Relaxed crystal structures

Zr4C2O (C2/m), relaxed in r2SCAN+rVV10:
{"group": "C2/m", "cell": {"a": 12.238, "b": 3.271, "c": 5.674, "beta": 117.19}, "sites": [["Zr", "4i", 0.1309, 0, 0.8065], ["Zr", "4i", 0.368, 0, 0.7058], ["C", "4i", 0.2575, 0, 0.2584], ["O", "2a", 0, 0, 0]]}

Zr3AlC2 (P63/mmc), relaxed in r2SCAN+rVV10:
{"group": "P6_3/mmc", "cell": {"a": 3.329, "c": 19.9}, "sites": [["Zr", "2a", 0, 0, 0], ["Zr", "4f", "1/3", "2/3", 0.1305], ["Al", "2b", 0, 0, 0.25], ["C", "4f", "1/3", "2/3", 0.5709]]}

CaNi3RhC (P6/mmm), relaxed in r2SCAN+rVV10:
{"group": "P6/mmm", "cell": {"a": 5.018, "c": 6.858}, "sites": [["Ca", "1a", 0, 0, 0], ["Ca", "1b", 0, 0, 0.5], ["Ni", "6i", 0.5, 0, 0.3137], ["Rh", "2c", "1/3", "2/3", 0], ["C", "2d", "1/3", "2/3", 0.5]]}

Sc5TaC4 (C2/m), relaxed in r2SCAN+rVV10:
{"group": "C2/m", "cell": {"a": 14.221, "b": 3.254, "c": 6.551, "beta": 103.24}, "sites": [["Sc", "2a", 0, 0, 0], ["Sc", "4i", 0.3333, 0, 0.6491], ["Sc", "4i", 0.3393, 0, 0.1848], ["Ta", "2c", 0, 0, 0.5], ["C", "4i", 0.163, 0, 0.585], ["C", "4i", 0.4994, 0, 0.7424]]}

Cr4ZnGaC2 (P-6m2), relaxed in r2SCAN+rVV10:
{"group": "P-6m2", "cell": {"a": 2.854, "c": 12.699}, "sites": [["Cr", "2g", 0, 0, 0.3377], ["Cr", "2h", "1/3", "2/3", 0.1657], ["Zn", "1a", 0, 0, 0], ["Ga", "1d", "1/3", "2/3", 0.5], ["C", "2i", "2/3", "1/3", 0.2514]]}

YMoC2 (Pnma), relaxed in r2SCAN+rVV10:
{"group": "Pnma", "cell": {"a": 5.693, "b": 3.384, "c": 10.74}, "sites": [["Y", "4c", 0.0874, 0.25, 0.1377], ["Mo", "4c", 0.4012, 0.25, 0.8898], ["C", "4c", 0.1576, 0.25, 0.7526], ["C", "4c", 0.2217, 0.25, 0.4827]]}

Zr3AlC2 (P-3m1), relaxed in r2SCAN+rVV10:
{"group": "P-3m1", "cell": {"a": 3.324, "c": 9.94}, "sites": [["Zr", "1a", 0, 0, 0], ["Zr", "2d", "1/3", "2/3", 0.2621], ["C", "2d", "2/3", "1/3", 0.1416], ["Al", "1b", 0, 0, 0.5]]}

Sc5TaC4 (Cm), relaxed in r2SCAN+rVV10:
{"group": "Cm", "cell": {"a": 14.726, "b": 3.301, "c": 6.469, "beta": 107.51}, "sites": [["Sc", "2a", 0, 0, 0], ["Sc", "2a", 0.3449, 0, 0.6138], ["Sc", "2a", 0.6628, 0, 0.359], ["Sc", "2a", 0.3395, 0, 0.1489], ["Sc", "2a", 0.6647, 0, 0.8571], ["Ta", "2a", 1.0164, 0, 0.511], ["C", "2a", 0.5026, 0, 0.7401], ["C", "2a", 0.5034, 0, 0.2613], ["C", "2a", 0.2545, 0, 0.8178], ["C", "2a", 0.1761, 0, 0.6131]]}
